Relaxed structures from a DFT study of the (012) twin boundary in MnP-type NiSi

They can include metastable forms and reference structures, such as a clean host or a free molecule. Learned potentials proposed many of the starting structures, and made any amorphous part.

One form of the boundary (48 Ni and 48 Si atoms), relaxed in r2SCAN:
96
Lattice="5.111 0 0 0 8.704 0 0 0 25.6391" pbc="T T T"
Si 3.21 3.773 0.127
Ni 2.259 5.849 0.337
Ni 4.813 5.43 0.851
Si 0.662 7.516 0.87
Si 3.962 0.696 1.232
Ni 4.89 2.816 1.302
Ni 2.33 2.367 1.812
Si 1.35 4.461 2.064
Si 3.207 6.295 2.393
Ni 2.278 8.408 2.385
Ni 4.862 7.975 2.908
Si 0.66 1.393 2.956
Si 3.907 3.352 3.302
Ni 4.878 5.472 3.662
Si 1.537 7.042 4.147
Ni 2.307 4.889 4.153
Si 3.279 0.262 4.348
Ni 2.198 2.36 4.458
Ni 4.719 1.884 4.91
Si 0.304 3.995 5.272
Ni 5.021 7.787 5.514
Si 1.278 0.825 5.873
Si 3.833 5.833 5.873
Ni 2.645 7.787 6.232
Si 2.252 3.995 6.474
Ni 2.947 1.884 6.836
Ni 0.357 2.36 7.289
Si 4.387 0.262 7.398
Ni 0.249 4.889 7.593
Si 1.018 7.042 7.599
Ni 2.789 5.472 8.084
Si 3.76 3.352 8.444
Si 1.896 1.393 8.79
Ni 2.804 7.975 8.839
Si 4.46 6.295 9.353
Ni 0.278 8.408 9.361
Si 1.206 4.461 9.682
Ni 0.226 2.367 9.934
Ni 2.777 2.816 10.444
Si 3.704 0.696 10.514
Ni 2.854 5.43 10.895
Si 1.893 7.516 10.876
Ni 0.297 5.849 11.409
Si 4.457 3.773 11.619
Si 1.188 1.889 11.965
Ni 0.207 8.501 12.005
Ni 2.763 0.203 12.56
Si 3.744 6.815 12.6
Si 1.901 4.931 12.946
Ni 2.852 2.855 13.156
Si 4.449 1.188 13.69
Ni 0.298 3.274 13.671
Ni 0.221 5.889 14.122
Si 1.149 8.008 14.051
Ni 2.781 6.337 14.631
Si 3.761 4.243 14.883
Ni 2.833 0.296 15.205
Si 1.904 2.409 15.213
Ni 0.249 0.729 15.727
Si 4.451 7.311 15.776
Si 1.204 5.352 16.121
Ni 0.233 3.232 16.481
Si 3.574 1.662 16.966
Ni 2.804 3.815 16.973
Si 1.832 8.442 17.168
Ni 2.913 6.344 17.277
Ni 0.392 6.82 17.729
Si 4.807 4.709 18.091
Ni 0.09 0.917 18.334
Si 1.278 2.871 18.693
Si 3.833 7.879 18.693
Ni 2.466 0.917 19.051
Si 2.859 4.709 19.294
Ni 2.164 6.82 19.656
Ni 4.754 6.344 20.108
Si 0.724 8.442 20.218
Si 4.093 1.662 20.419
Ni 4.862 3.815 20.412
Ni 2.322 3.232 20.904
Si 1.351 5.352 21.264
Si 3.215 7.311 21.61
Ni 2.307 0.729 21.658
Ni 4.833 0.296 22.18
Si 0.651 2.409 22.173
Si 3.905 4.243 22.502
Ni 4.885 6.337 22.754
Ni 2.334 5.889 23.264
Si 1.407 8.008 23.334
Si 3.218 1.188 23.695
Ni 2.257 3.274 23.714
Ni 4.814 2.855 24.229
Si 0.654 4.931 24.439
Ni 4.904 0.203 24.825
Si 3.923 6.815 24.785
Si 1.367 1.889 25.42
Ni 2.349 8.501 25.38

One form of the boundary (94 Ni and 94 Si atoms), relaxed in r2SCAN:
188
Lattice="10.2221 0 0 0 8.704 0 0 0 25.4161" pbc="T T T"
Si 3.45 4.821 0.05
Si 8.577 4.816 0.023
Ni 2.576 0.089 0.399
Ni 7.691 0.085 0.409
Si 1.604 6.69 0.369
Si 6.725 6.693 0.384
Ni 0.02 8.378 0.944
Ni 5.128 8.379 0.94
Si 4.155 1.774 1.004
Si 9.296 1.77 0.998
Si 0.906 3.674 1.371
Si 5.994 3.675 1.356
Ni 5.056 5.76 1.611
Ni 10.158 5.752 1.588
Ni 2.492 5.312 2.1
Ni 7.607 5.281 2.083
Si 3.428 7.409 2.098
Si 8.55 7.393 2.103
Si 1.639 0.6 2.435
Si 6.748 0.582 2.436
Ni 7.709 2.684 2.503
Ni 2.591 2.712 2.573
Ni 0.047 2.253 3.008
Ni 5.137 2.25 3
Si 9.269 4.332 3.335
Si 4.141 4.369 3.366
Ni 5.049 8.287 3.565
Ni 10.159 8.302 3.576
Si 0.901 6.207 3.659
Si 6.053 6.2 3.676
Ni 2.498 7.932 4.126
Ni 7.624 7.905 4.132
Si 3.468 1.323 4.225
Si 8.577 1.316 4.2
Si 6.705 3.447 4.319
Si 1.64 3.335 4.534
Ni 2.549 5.429 5.004
Ni 7.611 5.377 5.189
Ni 10.173 4.875 5.346
Ni 5.1 4.883 5.416
Si 4.247 7.028 5.398
Si 9.372 7.004 5.407
Si 0.939 0.325 5.516
Si 6.077 0.279 5.492
Ni 5.174 2.312 5.513
Ni 10.148 2.317 5.532
Si 8.624 1.088 6.737
Si 3.466 1.239 6.716
Si 6.728 3.61 6.724
Ni 2.526 7.826 6.693
Ni 7.62 7.752 6.698
Ni 1.69 3.78 6.764
Si 1.171 5.988 7.064
Si 6.136 6.039 7.156
Si 4.012 4.052 7.307
Ni 10.217 8.007 7.338
Ni 5.053 8.085 7.327
Si 9.466 4.024 7.41
Ni 5.219 2.047 7.929
Ni 0.098 1.926 7.952
Si 6.772 0.377 8.45
Ni 7.757 2.465 8.356
Si 1.695 0.363 8.464
Ni 2.687 2.415 8.481
Ni 7.637 4.982 8.713
Si 3.43 7.123 8.717
Si 8.544 7.134 8.718
Ni 2.531 4.996 8.841
Ni 5.08 5.518 9.207
Ni 10.198 5.536 9.152
Si 0.919 3.429 9.475
Si 6.02 3.447 9.554
Si 4.233 1.508 9.907
Si 9.313 1.502 9.9
Ni 0.046 8.105 9.928
Ni 5.151 8.104 9.928
Si 1.633 6.411 10.475
Si 6.748 6.4 10.456
Ni 2.613 8.511 10.47
Ni 7.72 8.505 10.451
Si 3.521 4.556 10.844
Si 8.632 4.571 10.791
Ni 7.642 2.496 11.033
Ni 2.536 2.485 11.061
Ni 10.198 2.926 11.548
Si 0.924 0.813 11.614
Si 6.042 0.796 11.608
Ni 5.101 2.905 11.6
Ni 0.047 5.535 12.026
Ni 5.177 5.526 12.026
Si 4.224 7.623 11.967
Si 9.331 7.631 11.96
Ni 2.609 5.968 12.54
Ni 7.725 5.958 12.523
Si 1.645 3.888 12.731
Si 6.772 3.883 12.758
Si 3.497 2.011 13.092
Si 8.618 2.014 13.077
Ni 2.531 8.619 13.117
Ni 7.646 8.615 13.107
Ni 5.094 0.325 13.648
Ni 10.202 0.326 13.652
Si 0.926 6.934 13.706
Si 6.067 6.93 13.712
Si 4.228 5.029 14.064
Si 9.316 5.03 14.079
Ni 5.166 2.944 14.319
Ni 0.064 2.952 14.296
Si 1.672 1.311 14.811
Si 6.794 1.295 14.806
Ni 2.615 3.423 14.791
Ni 7.73 3.393 14.808
Si 3.475 8.122 15.144
Si 8.583 8.104 15.143
Ni 2.513 6.02 15.211
Ni 7.631 5.992 15.281
Ni 5.085 6.454 15.708
Ni 10.175 6.451 15.716
Si 0.953 4.372 16.043
Si 6.081 4.335 16.074
Ni 0.063 0.402 16.285
Ni 5.173 0.417 16.273
Si 4.169 2.504 16.384
Si 9.321 2.497 16.367
Ni 2.598 0.799 16.841
Ni 7.724 0.772 16.834
Si 1.645 7.388 16.908
Si 6.754 7.381 16.933
Si 3.517 5.257 17.027
Si 8.582 5.369 17.242
Ni 7.673 3.275 17.712
Ni 2.611 3.327 17.897
Si 0.85 1.7 18.115
Si 5.975 1.676 18.106
Ni 0.049 3.829 18.054
Ni 5.122 3.821 18.124
Ni 0.074 6.387 18.24
Ni 5.048 6.392 18.221
Si 4.145 8.425 18.2
Si 9.283 8.379 18.224
Ni 7.696 0.878 19.401
Ni 2.602 0.952 19.406
Si 3.494 5.094 19.432
Si 6.756 7.465 19.424
Si 1.598 7.616 19.445
Ni 8.532 4.924 19.472
Si 9.051 2.716 19.772
Si 4.086 2.665 19.864
Ni 5.169 0.619 20.035
Ni 0.005 0.697 20.046
Si 6.21 4.652 20.015
Si 0.756 4.68 20.118
Ni 5.003 6.657 20.637
Ni 10.124 6.778 20.66
Ni 2.465 6.239 21.064
Ni 7.535 6.289 21.189
Si 3.45 8.327 21.158
Si 8.527 8.341 21.172
Si 1.678 1.57 21.426
Si 6.792 1.581 21.425
Ni 2.586 3.722 21.421
Ni 7.691 3.708 21.549
Ni 0.024 3.168 21.86
Ni 5.142 3.186 21.915
Si 9.303 5.275 22.183
Si 4.202 5.257 22.262
Ni 5.071 0.6 22.636
Ni 10.176 0.599 22.636
Si 0.909 7.202 22.608
Si 5.989 7.196 22.615
Ni 2.502 0.199 23.159
Ni 7.609 0.193 23.178
Si 3.474 2.304 23.164
Si 8.589 2.293 23.183
Si 1.59 4.133 23.499
Si 6.701 4.148 23.552
Ni 2.58 6.208 23.741
Ni 7.686 6.219 23.769
Ni 0.024 5.778 24.256
Ni 5.121 5.799 24.309
Si 4.18 7.908 24.317
Si 9.298 7.891 24.322
Si 0.891 1.073 24.668
Si 5.998 1.081 24.675
Ni 5.045 3.178 24.734
Ni 10.175 3.169 24.734
Ni 2.497 2.746 25.231
Ni 7.613 2.736 25.248

One form of the boundary (46 Ni and 46 Si atoms), relaxed in r2SCAN:
92
Lattice="5.111 0 0 0 8.704 0 0 0 24.9369" pbc="T T T"
Si 4.161 7.098 0.41
Ni 0.035 0.502 0.601
Ni 2.597 0.077 1.114
Si 1.618 2.188 1.2
Si 3.488 4.005 1.561
Ni 2.515 6.101 1.605
Ni 5.078 5.659 2.083
Si 0.908 7.755 2.215
Si 4.203 0.949 2.644
Ni 0.033 3.045 2.776
Ni 2.596 2.603 3.254
Si 1.623 4.699 3.297
Si 3.493 6.516 3.658
Ni 2.514 8.627 3.745
Ni 5.076 8.202 4.258
Si 0.95 1.606 4.448
Si 4.203 3.454 4.873
Ni 0.029 5.558 4.902
Ni 2.584 5.078 5.342
Si 1.666 7.178 5.376
Si 3.475 0.413 5.772
Ni 2.496 2.496 6.017
Ni 5.044 2.03 6.491
Si 0.99 4.172 6.701
Ni 0.035 8.025 6.85
Si 4.096 5.89 6.987
Si 1.633 0.926 7.438
Ni 2.62 7.617 7.4
Si 4.154 0.283 8.664
Si 3.804 2.722 8.664
Ni 1.516 2.846 8.664
Ni 5.062 4.688 8.664
Ni 2.537 5.238 8.664
Si 0.842 6.814 8.664
Si 1.633 0.926 9.889
Ni 2.62 7.617 9.927
Si 4.096 5.89 10.34
Ni 0.035 8.025 10.477
Si 0.99 4.172 10.626
Ni 5.044 2.03 10.836
Ni 2.496 2.496 11.31
Si 3.475 0.413 11.555
Ni 2.584 5.078 11.986
Si 1.666 7.178 11.951
Ni 0.029 5.558 12.425
Si 4.203 3.454 12.454
Si 0.95 1.606 12.879
Ni 5.076 8.202 13.069
Ni 2.514 8.627 13.582
Si 3.493 6.516 13.669
Si 1.623 4.699 14.03
Ni 2.596 2.603 14.073
Ni 0.033 3.045 14.551
Si 4.203 0.949 14.684
Si 0.908 7.755 15.112
Ni 5.078 5.659 15.244
Ni 2.515 6.101 15.722
Si 3.488 4.005 15.766
Si 1.618 2.188 16.127
Ni 2.597 0.077 16.213
Ni 0.035 0.502 16.726
Si 4.161 7.098 16.917
Si 0.908 5.25 17.342
Ni 5.082 3.146 17.37
Si 3.445 1.526 17.845
Ni 2.527 3.626 17.81
Si 1.636 8.291 18.24
Ni 2.615 6.208 18.485
Ni 0.067 6.674 18.959
Si 4.122 4.532 19.169
Ni 5.076 0.679 19.318
Si 1.015 2.814 19.456
Ni 2.491 1.087 19.868
Si 3.478 7.778 19.906
Si 4.269 1.89 21.132
Ni 2.574 3.466 21.132
Ni 0.049 4.016 21.132
Ni 3.595 5.858 21.132
Si 1.307 5.982 21.132
Si 0.957 8.421 21.132
Ni 2.491 1.087 22.396
Si 3.478 7.778 22.358
Si 1.015 2.814 22.808
Ni 5.076 0.679 22.946
Si 4.122 4.532 23.095
Ni 0.067 6.674 23.305
Ni 2.615 6.208 23.779
Si 1.636 8.291 24.024
Si 3.445 1.526 24.419
Ni 2.527 3.626 24.454
Ni 5.082 3.146 24.894
Si 0.908 5.25 24.922

One form of the boundary (48 Ni and 48 Si atoms), relaxed in r2SCAN:
96
Lattice="5.111 0 0 0 8.704 0 0 0 25.6389" pbc="T T T"
Si 1.188 2.463 0.182
Ni 0.207 4.555 0.222
Ni 2.763 4.149 0.777
Si 3.744 6.241 0.817
Si 1.901 8.125 1.163
Ni 2.852 1.497 1.373
Ni 0.298 1.077 1.887
Si 4.449 3.164 1.906
Si 1.149 5.047 2.268
Ni 0.221 7.167 2.338
Ni 2.781 6.719 2.848
Si 3.761 0.108 3.1
Si 1.904 1.943 3.429
Ni 2.833 4.055 3.421
Ni 0.249 3.622 3.944
Si 4.451 5.745 3.992
Si 1.204 7.703 4.338
Ni 0.233 1.119 4.698
Ni 2.804 0.536 5.189
Si 3.574 2.689 5.183
Si 1.832 4.613 5.384
Ni 2.912 6.711 5.494
Ni 0.392 6.235 5.946
Si 4.807 8.346 6.308
Ni 0.09 3.434 6.551
Si 1.278 1.48 6.909
Si 3.833 5.176 6.909
Ni 2.466 3.434 7.268
Si 2.859 8.346 7.51
Ni 2.164 6.235 7.872
Ni 4.754 6.711 8.325
Si 0.724 4.613 8.434
Ni 4.862 0.536 8.629
Si 4.093 2.689 8.636
Ni 2.322 1.119 9.12
Si 1.351 7.703 9.48
Si 3.215 5.745 9.826
Ni 2.307 3.622 9.875
Si 0.651 1.943 10.389
Ni 4.833 4.055 10.397
Si 3.905 0.108 10.719
Ni 4.885 6.719 10.97
Ni 2.334 7.167 11.48
Si 1.407 5.047 11.55
Ni 2.257 1.077 11.931
Si 3.218 3.164 11.912
Ni 4.815 1.497 12.445
Si 0.655 8.125 12.655
Ni 4.904 4.149 13.041
Si 3.923 6.241 13.001
Si 1.367 2.463 13.636
Ni 2.349 4.555 13.596
Si 3.21 0.579 13.982
Ni 2.259 7.207 14.192
Si 0.662 5.54 14.726
Ni 4.813 7.627 14.707
Si 3.962 3.657 15.087
Ni 4.89 1.537 15.158
Ni 2.33 1.985 15.667
Si 1.35 8.596 15.919
Ni 2.278 4.649 16.241
Si 3.207 6.761 16.249
Si 0.66 2.959 16.811
Ni 4.862 5.082 16.763
Si 3.907 1.001 17.157
Ni 4.878 7.585 17.518
Si 1.537 6.015 18.002
Ni 2.307 8.168 18.009
Si 3.279 4.091 18.204
Ni 2.199 1.993 18.313
Ni 4.719 2.469 18.765
Si 0.304 0.358 19.127
Ni 5.021 5.27 19.37
Si 1.278 3.528 19.729
Si 3.833 7.224 19.729
Ni 2.645 5.27 20.087
Si 2.252 0.358 20.33
Ni 2.947 2.469 20.692
Ni 0.357 1.993 21.144
Si 4.387 4.091 21.253
Ni 0.249 8.168 21.448
Si 1.018 6.015 21.455
Ni 2.789 7.585 21.939
Si 3.76 1.001 22.3
Si 1.896 2.959 22.646
Ni 2.804 5.082 22.694
Ni 0.278 4.649 23.216
Si 4.46 6.761 23.208
Si 1.206 8.596 23.538
Ni 0.226 1.985 23.79
Ni 2.777 1.537 24.299
Si 3.704 3.657 24.37
Si 1.893 5.54 24.731
Ni 2.854 7.627 24.75
Ni 0.296 7.207 25.265
Si 4.457 0.579 25.475

One form of the boundary (94 Ni and 94 Si atoms), relaxed in r2SCAN:
188
Lattice="5.111 8.704 0 -5.111 8.704 0 0 0 25.458" pbc="T T T"
Si 0.976 2.417 0.166
Ni 0.005 4.519 0.212
Si 0.973 11.107 0.164
Ni 0.005 13.216 0.219
Ni 2.554 12.801 0.739
Si -1.595 6.2 0.816
Si 3.551 6.203 0.827
Ni -2.542 12.809 0.751
Si -3.449 8.087 1.184
Si 1.705 8.078 1.177
Ni -2.466 10.168 1.371
Ni 2.633 10.165 1.386
Ni 0.077 1.013 1.854
Si -0.862 3.103 1.87
Ni 0.09 9.704 1.878
Si -0.845 11.811 1.9
Si 0.956 4.989 2.252
Ni 0.001 7.105 2.329
Si 0.938 13.706 2.254
Ni 0.015 15.817 2.413
Ni -2.583 6.678 2.836
Ni 2.562 6.654 2.833
Si -1.567 8.751 3.098
Si 3.58 8.754 3.14
Si -3.468 10.569 3.431
Ni -2.463 12.671 3.362
Ni 2.625 12.657 3.365
Si 1.663 10.573 3.468
Ni 0.046 3.545 3.905
Si -0.91 5.645 3.9
Ni 0.077 12.326 3.941
Si -0.87 14.45 4.083
Si 0.995 7.813 4.231
Si -4.185 7.598 4.549
Ni 0.048 1.028 4.84
Ni 0.026 9.807 4.86
Ni -2.541 9.234 5.079
Ni 2.636 9.221 5.159
Si -1.67 11.352 5.181
Si 3.43 11.366 5.229
Si 1.665 4.496 5.31
Si 1.678 13.348 5.325
Ni -2.349 6.637 5.394
Ni 2.488 6.571 5.364
Si -0.037 6.06 6.11
Ni 0.011 3.504 6.489
Ni 0.039 12.137 6.496
Ni 0.938 8.115 6.571
Si -0.973 14.169 6.557
Si -3.823 10.35 6.83
Si -1.292 8.511 6.885
Si 1.407 10.324 6.891
Ni -3.546 8.099 7.037
Si 3.439 8.3 7.158
Ni -2.527 12.257 7.167
Ni 2.509 12.325 7.19
Si -2.412 6.104 7.565
Ni 2.412 6.23 7.788
Ni -0.181 15.43 8.241
Si 0.861 4.604 8.312
Ni -0.124 6.671 8.276
Si 0.802 13.349 8.3
Si -0.91 2.742 8.485
Si -0.882 11.38 8.525
Ni -0.079 0.583 8.568
Ni 0.014 9.27 8.64
Ni -2.578 9.794 8.863
Ni 2.544 9.824 8.96
Si -3.571 7.73 9.333
Si 1.629 7.729 9.316
Si -1.693 14.472 9.727
Si -1.633 5.754 9.782
Ni -2.615 12.352 9.753
Ni 2.477 12.372 9.771
Si 0.895 1.939 10.23
Ni -0.073 4.046 10.31
Si 0.896 10.671 10.299
Ni -0.086 12.771 10.294
Si -1.009 8.85 10.625
Si 4.114 8.831 10.624
Ni 0.022 6.782 10.876
Ni -0.008 15.452 10.861
Ni -2.569 7.197 11.341
Si 1.606 5.071 11.443
Ni 2.548 7.193 11.384
Si 1.597 13.784 11.435
Si -1.695 3.197 11.802
Ni -2.652 9.804 11.848
Si -1.701 11.896 11.802
Ni 2.485 9.807 11.861
Ni -0.079 1.55 12.322
Ni -0.088 10.248 12.361
Si -4.238 8.167 12.536
Si 0.88 8.176 12.553
Ni -0.005 4.192 12.948
Si -0.973 6.301 12.893
Ni -0.005 12.889 12.941
Si -0.976 14.991 12.895
Ni -2.554 4.607 13.468
Ni 2.542 4.599 13.48
Si 1.595 11.208 13.545
Si -3.551 11.205 13.556
Si -1.705 9.33 13.906
Si 3.449 9.321 13.913
Ni -2.633 7.243 14.115
Ni 2.466 7.24 14.1
Si 0.845 5.597 14.629
Ni -0.09 7.704 14.607
Si 0.862 14.305 14.599
Ni -0.077 16.395 14.583
Si -0.938 3.702 14.983
Si -0.956 12.419 14.981
Ni -0.015 1.591 15.142
Ni -0.001 10.303 15.058
Ni 2.583 10.73 15.565
Ni -2.562 10.754 15.562
Si 1.567 8.657 15.827
Si -3.58 8.654 15.869
Ni 2.463 4.737 16.091
Ni -2.625 4.751 16.094
Si -1.663 6.835 16.197
Si 3.468 6.839 16.16
Si 0.91 11.763 16.629
Ni -0.046 13.863 16.634
Ni -0.077 5.082 16.67
Si 0.87 2.958 16.812
Si -0.995 9.595 16.96
Si 4.185 9.81 17.278
Ni -0.026 7.601 17.589
Ni -0.048 16.38 17.569
Ni 2.541 8.174 17.808
Si 1.67 6.056 17.91
Ni -2.636 8.187 17.888
Si -3.43 6.042 17.958
Si -1.665 12.912 18.039
Si -1.678 4.06 18.054
Ni -2.488 10.837 18.093
Ni 2.349 10.771 18.123
Si 0.037 11.348 18.839
Ni -0.039 5.271 19.225
Ni -0.011 13.904 19.218
Si 0.973 3.239 19.286
Ni -0.938 9.293 19.3
Si -1.407 7.084 19.62
Si 3.823 7.058 19.559
Si 1.292 8.897 19.614
Ni 3.546 9.309 19.766
Ni -2.509 5.083 19.919
Ni 2.527 5.151 19.896
Si -3.439 9.108 19.887
Si 2.412 11.304 20.294
Ni -2.412 11.178 20.517
Ni 0.181 1.978 20.97
Si -0.802 4.059 21.029
Ni 0.124 10.737 21.005
Si -0.861 12.804 21.041
Si 0.91 14.666 21.214
Si 0.882 6.028 21.254
Ni 0.079 16.825 21.297
Ni -0.014 8.139 21.369
Ni 2.578 7.615 21.592
Ni -2.544 7.584 21.689
Si -1.629 9.68 22.045
Si 3.571 9.678 22.062
Si 1.693 2.937 22.456
Ni -2.477 5.036 22.5
Ni 2.615 5.056 22.482
Si 1.633 11.654 22.511
Ni 0.086 4.637 23.023
Si -0.896 6.738 23.028
Ni 0.073 13.362 23.039
Si -0.895 15.469 22.959
Si -4.114 8.577 23.353
Si 1.009 8.559 23.354
Ni 0.008 1.956 23.59
Ni -0.022 10.626 23.605
Ni -2.548 10.215 24.113
Ni 2.569 10.211 24.07
Si -1.597 3.624 24.164
Si -1.606 12.337 24.172
Si 1.701 5.512 24.531
Si 1.695 14.211 24.531
Ni -2.485 7.601 24.59
Ni 2.652 7.604 24.577
Ni 0.088 7.16 25.09
Ni 0.079 15.858 25.051
Si -0.88 9.232 25.282
Si 4.238 9.241 25.265

The cleaved cell (46 Ni and 46 Si atoms), relaxed in r2SCAN:
92
Lattice="5.111 0 0 0 8.704 0 0 0 37.9369" pbc="T T F"
Si 1.649 0.802 7.011
Ni 2.667 7.486 7.232
Si 4.365 5.957 7.591
Ni 0.06 8.073 7.568
Si 0.818 4.181 7.916
Ni 5.109 2.007 8.022
Ni 2.439 2.479 8.413
Si 3.518 0.441 8.568
Ni 2.597 5.131 9.022
Si 1.515 7.128 9.035
Si 4.121 3.413 9.569
Ni 0.016 5.479 9.781
Si 0.938 1.574 10.019
Ni 5.041 8.185 10.213
Ni 2.51 8.627 10.653
Si 3.435 6.525 10.785
Si 1.669 4.677 11.148
Ni 2.581 2.562 11.225
Ni 0.022 3.058 11.653
Si 4.191 0.947 11.806
Si 0.906 7.747 12.228
Ni 5.077 5.643 12.385
Ni 2.503 6.091 12.842
Si 3.476 3.989 12.898
Ni 2.591 0.06 13.339
Si 1.588 2.162 13.26
Ni 0.026 0.48 13.856
Si 4.152 7.073 14.042
Ni 5.069 3.141 14.49
Si 0.905 5.233 14.466
Ni 2.515 3.594 14.948
Si 3.447 1.504 14.977
Si 1.626 8.27 15.367
Ni 2.6 6.187 15.624
Ni 0.056 6.65 16.088
Si 4.111 4.51 16.297
Ni 5.069 0.643 16.461
Si 0.991 2.785 16.583
Ni 2.482 1.071 16.994
Si 3.47 7.76 17.037
Ni 2.561 3.449 18.247
Si 1.312 5.952 18.203
Si 4.26 1.874 18.26
Ni 0.041 4 18.261
Ni 3.591 5.838 18.253
Si 0.954 8.388 18.27
Ni 2.484 1.076 19.527
Si 3.468 7.759 19.483
Si 1.002 2.798 19.94
Ni 5.07 0.656 20.07
Si 4.119 4.525 20.222
Ni 0.064 6.663 20.432
Ni 2.621 6.2 20.915
Si 1.63 8.276 21.154
Si 3.451 1.514 21.546
Ni 2.524 3.609 21.57
Ni 5.078 3.148 22.035
Si 0.918 5.245 22.052
Si 4.161 7.089 22.479
Ni 0.032 0.494 22.673
Ni 2.594 0.065 23.18
Si 1.618 2.177 23.255
Si 3.475 4.011 23.619
Ni 2.513 6.114 23.696
Ni 5.078 5.654 24.14
Si 0.905 7.754 24.301
Si 4.192 0.955 24.71
Ni 0.033 3.053 24.822
Ni 2.588 2.601 25.305
Si 1.634 4.706 25.372
Si 3.485 6.549 25.734
Ni 2.512 8.647 25.845
Ni 5.066 8.213 26.343
Si 0.942 1.61 26.498
Si 4.19 3.451 26.895
Ni 0.02 5.545 26.911
Ni 2.582 5.144 27.418
Si 1.588 7.216 27.505
Si 3.497 0.39 27.903
Ni 2.525 2.509 28.057
Ni 5.058 2.022 28.513
Si 0.926 4.171 28.647
Si 4.185 6.065 29.005
Ni 0.048 8.173 29.143
Ni 2.586 7.578 29.467
Si 1.788 0.941 29.631
Ni 2.479 5.071 30.122
Si 3.584 2.977 30.274
Ni 1.356 2.861 30.502
Ni 5.018 4.736 30.587
Si 0.945 6.675 30.701
Si 4.895 1.11 30.926
